Relaxed surfaces of Hf2IrZn (Fm-3m)

Miller indices refer to the conventional cell with roughly a = 6.5 Å. A slab's termination, or an adsorbate's site, needn't be the most stable one. Unless it was free, the lattice is the bulk crystal's, which may come from another functional.

A (110) slab (14 Hf, 7 Ir and 7 Zn atoms), relaxed in r2SCAN with the first 12 atoms held:
28
Lattice="4.6385 0 0 0 6.5599 0 0 0 28.9156" pbc="T T F"
Ir 0 0 12.139
Hf 2.319 1.64 12.139
Zn 0 3.28 12.139
Hf 2.319 4.92 12.139
Zn 2.319 0 14.458
Hf 0 1.64 14.458
Ir 2.319 3.28 14.458
Hf 0 4.92 14.458
Ir 0 0 16.777
Hf 2.319 1.64 16.777
Zn 0 3.28 16.777
Hf 2.319 4.92 16.777
Zn 0 3.28 7.336
Hf 2.319 1.56 7.368
Hf 2.319 5 7.368
Ir 0 0 7.803
Ir 2.319 3.28 9.362
Zn 2.319 0 9.722
Hf 0 1.69 9.795
Hf 0 4.869 9.795
Hf 0 1.69 19.121
Hf 0 4.869 19.121
Zn 2.319 0 19.194
Ir 2.319 3.28 19.553
Ir 0 0 21.112
Hf 2.319 1.56 21.548
Hf 2.319 5 21.548
Zn 0 3.28 21.579

A (111) slab (8 Hf, 4 Ir and 4 Zn atoms), relaxed in r2SCAN with the first 6 atoms held:
16
Lattice="4.6385 0 0 -2.3193 4.0171 0 0 0 29.2026" pbc="T T F"
Zn 2.319 1.339 12.234
Hf 0 0 13.181
Ir 0 2.678 14.128
Hf 2.319 1.339 15.075
Zn 0 0 16.022
Hf 0 2.678 16.968
Hf 0 0 7.85
Zn 0 2.678 7.993
Hf 2.319 1.339 9.358
Ir 0 0 10.431
Hf 0 2.678 11.225
Ir 2.319 1.339 17.841
Hf 0 0 18.835
Hf 2.319 1.339 20.643
Ir 0 0 21.295
Zn 0 2.678 21.702

A (331) slab (14 Hf, 7 Ir and 7 Zn atoms), relaxed in r2SCAN with the first 10 atoms held:
28
Lattice="4.6385 0 0 2.3193 10.1095 0 0 0 25.1584" pbc="T T F"
Zn 2.319 0.532 10.886
Hf 2.319 9.045 11.262
Ir 4.639 7.449 11.639
Hf 2.319 5.853 12.015
Zn 4.639 4.257 12.391
Hf 2.319 2.66 12.767
Ir 4.639 1.064 13.144
Hf 4.639 9.577 13.52
Zn 2.319 7.981 13.896
Hf 4.639 6.385 14.272
Zn 4.639 2.918 7.452
Hf 2.319 4.411 7.918
Hf 2.319 1.362 8.142
Zn 2.319 7.038 8.78
Ir 0 0 8.892
Hf 4.639 8.556 8.958
Hf 4.639 5.47 9.741
Hf 4.639 2.207 10.376
Ir 2.319 3.722 10.359
Ir 2.319 4.814 14.558
Hf 4.639 3.135 14.954
Hf 2.319 10.107 15.849
Ir 4.639 8.475 15.88
Hf 2.319 6.984 16.555
Hf 2.319 3.793 17.062
Ir 4.639 2.284 17.242
Zn 2.319 0.891 17.25
Zn 4.639 5.437 17.383

A (210) slab (28 Hf, 14 Ir and 14 Zn atoms), relaxed in r2SCAN with the first 20 atoms held:
56
Lattice="8.0342 0 0 -2.6781 11.9767 0 0 0 25.2679" pbc="T T F"
Hf 4.017 0 11.167
Hf 5.356 2.994 11.167
Hf -1.339 5.988 11.167
Hf 0 8.983 11.167
Zn 2.678 2.395 11.901
Ir 4.017 5.39 11.901
Zn 5.356 8.384 11.901
Ir -1.339 11.378 11.901
Hf 0 1.797 12.634
Hf 1.339 4.791 12.634
Hf 2.678 7.785 12.634
Hf 4.017 10.779 12.634
Ir 5.356 1.198 13.367
Zn 6.695 4.192 13.367
Ir 0 7.186 13.367
Zn 1.339 10.18 13.367
Hf 2.678 0.599 14.101
Hf 4.017 3.593 14.101
Hf 5.356 6.587 14.101
Hf -1.339 9.581 14.101
Zn 1.371 2.885 7.394
Ir 7.98 0.226 7.911
Zn -0.118 11.278 7.875
Hf 6.625 2.502 8.295
Zn 5.445 5.169 8.311
Hf 2.723 11.462 8.269
Hf 0.177 5.247 8.425
Hf 1.178 8.639 8.413
Ir 4.141 1.713 9.226
Ir -1.188 7.683 9.25
Hf 2.989 4.249 9.527
Hf 4.104 7.269 9.583
Hf 5.524 10.182 9.572
Hf 1.4 1.303 9.688
Ir 2.79 9.627 10.326
Zn 6.757 0.583 10.437
Zn 1.502 6.598 10.355
Ir -0.127 3.555 10.508
Ir 4.088 8.909 14.735
Zn 2.611 5.992 14.844
Zn 7.891 0.098 14.88
Ir 1.212 3.27 15.036
Hf 1.386 8.505 15.564
Hf 6.678 2.531 15.672
Hf 2.507 11.628 15.725
Hf -0.13 5.558 15.755
Ir 5.167 4.843 16.021
Ir -0.17 10.809 16.04
Hf 1.531 1.274 16.791
Hf 5.198 10.192 16.848
Zn 4.252 2.048 17.017
Hf 2.647 4.336 17.043
Hf 4.194 7.216 16.959
Zn -0.915 8.123 17.327
Ir 1.563 6.79 17.395
Zn 2.622 9.499 17.88
